Relaxed structures from a DFT study of the reaction C4H10N* + H* → BuNH2 at a full inhibitor layer of butylamine (bound by BuNH2 + OH* → C4H10N* + H2O; 4.2 per nm²) on amorphous HfO2 with 6.7 OH per nm²

They can include metastable forms and reference structures, such as a clean host or a free molecule. Learned potentials proposed many of the starting structures, and made any amorphous part.

A slab (C16H48Hf28N4O58), relaxed in r2SCAN+rVV10 with the first 49 atoms held:
154
Lattice="11.0452 0 0 -0.3012 10.8186 0 0 0 32.5" pbc="T T F"
H 3.936 6.808 6
O 4.147 7.473 6.655
H 0.503 1.544 7.021
H 2.618 3.776 7.005
O 1.034 0.885 7.479
O 1.971 3.436 7.627
H 6.892 8.544 7.691
O 1.544 9.102 7.869
O 9.528 8.735 8.066
Hf 3.057 7.979 8.209
H 4.377 10.627 8.22
O 2.018 6.307 8.3
O 4.565 9.685 8.312
O 6.901 8.257 8.61
Hf -0.088 9.996 8.559
O 10.165 4.413 8.75
Hf 2.333 1.742 8.914
O 4.261 1.958 8.916
Hf 1.026 4.792 8.981
H 6.879 6.044 8.958
O 9.872 0.572 9.287
O 6.962 5.309 9.578
O 7.571 2.533 9.751
Hf 8.725 8.243 9.782
O 1.72 0.124 9.932
Hf 5.617 9.168 10.042
O 1.548 3.061 10.13
Hf 8.717 4.309 10.109
O 3.958 7.954 10.117
Hf 5.618 2.347 10.356
O 9.403 6.454 10.389
O 10.53 9.066 10.431
O 5.564 0.263 10.567
Hf 8.797 1.012 10.78
O 7.66 9.826 10.836
O 0.983 5.385 10.872
O 5.046 4.194 10.951
O 6.887 7.56 10.973
O 9.74 2.813 11.216
Hf 6.206 5.764 11.69
O 1.466 8.172 11.661
Hf 0.733 10.249 11.7
Hf -0.152 6.857 11.828
Hf 0.517 3.438 11.92
O 7.726 4.499 11.956
O 4.279 2.079 12.061
O 6.846 1.814 12.203
Hf 3.387 7.977 12.179
O 5.192 9.052 12.168
O 9.955 0.146 12.256
O 0.973 1.462 12.342
O 4.18 6.116 12.318
O 2.811 10.177 12.547
Hf 5.144 0.3 12.633
O 10.296 5.029 12.589
Hf 4.024 4.017 12.791
O 9.4 8.086 12.787
Hf 7.373 8.687 12.752
O 2.087 3.793 13.125
O 6.736 6.88 13.462
O 6.68 10.453 13.514
Hf 7.495 3.14 13.593
O 5.784 4.245 13.654
O 0.463 9.9 13.724
O 0.404 6.873 13.899
Hf 10.771 1.039 13.972
O 8.85 1.709 14.229
O 10.95 3.136 14.222
O 3.05 8.127 14.264
O 4.43 0.197 14.543
Hf 10.27 5.167 14.569
Hf 10.19 8.58 14.728
O 8.314 4.703 14.813
O 3.222 5.171 14.796
Hf 2.269 10.082 14.753
H 5.85 4.944 14.939
O 7.945 8.74 14.851
O 1.55 1.198 15.098
Hf 1.81 3.265 15.125
Hf 7.917 0.132 15.151
O 6.601 1.897 15.151
O 3.868 2.854 15.234
Hf 7.501 6.691 15.387
O 9.632 10.502 15.369
Hf 1.997 6.817 15.454
O 9.523 6.833 15.623
O 0.816 5.038 15.769
O 5.895 5.426 15.858
O 0.991 8.596 15.855
Hf 4.937 1.397 16.092
Hf 4.084 4.763 16.545
O 6.194 10.671 16.673
H 9.048 2.113 16.909
H 6.089 9.745 16.949
N 3.108 10.627 16.852
H 7.227 3.314 17.111
O 3.126 6.387 17.072
H 3.679 9.814 17.1
N 2.362 3.484 17.305
N 7.034 7.509 17.265
H 8.472 9.011 17.341
H 1.715 0.755 17.611
H 2.728 2.576 17.588
N 5.233 3.064 17.677
H 8.954 0.57 17.81
C 9.322 1.601 17.84
H 10.412 1.535 17.858
H 6.343 7.08 17.869
C 2.095 10.768 17.912
C 6.649 3.33 18.037
H 0.92 4.805 18.032
C 7.964 8.327 18.035
H 1.477 9.864 17.963
H 9.504 6.839 18.099
C 1.432 3.901 18.365
H 6.77 4.345 18.443
H 10.499 9.118 18.443
H 0.654 3.138 18.51
H 4.721 2.935 18.55
H 7.434 8.978 18.748
H 6.86 1.328 18.792
C 9.062 7.569 18.786
C 7.219 2.333 19.043
C 8.749 2.318 19.058
H 9.132 3.344 19.107
H 3.692 1.07 19.225
H 0.743 7.091 19.158
C 2.967 0.245 19.293
C 10.154 8.508 19.287
H 2.705 5.087 19.62
H 8.626 7.003 19.618
H 3.237 10.195 19.645
C 2.107 4.17 19.704
H 1.333 1.474 19.932
H 2.803 3.355 19.943
C 0.296 7.77 19.89
H 9.103 1.815 19.964
H 6.829 2.566 20.041
H 9.736 9.209 20.021
H 1.082 8.454 20.216
C 1.887 0.605 20.304
H 0.856 10.61 20.363
H 0.298 4.987 20.516
C 1.094 4.306 20.834
H -0.009 7.179 20.758
H 0.611 3.337 21
C 2.444 0.903 21.689
H 3.173 1.717 21.65
H 2.15 5.797 21.993
H 2.953 0.029 22.102
C 1.711 4.806 22.131
H 1.659 1.195 22.389
H 2.506 4.137 22.471
H 0.972 4.877 22.931
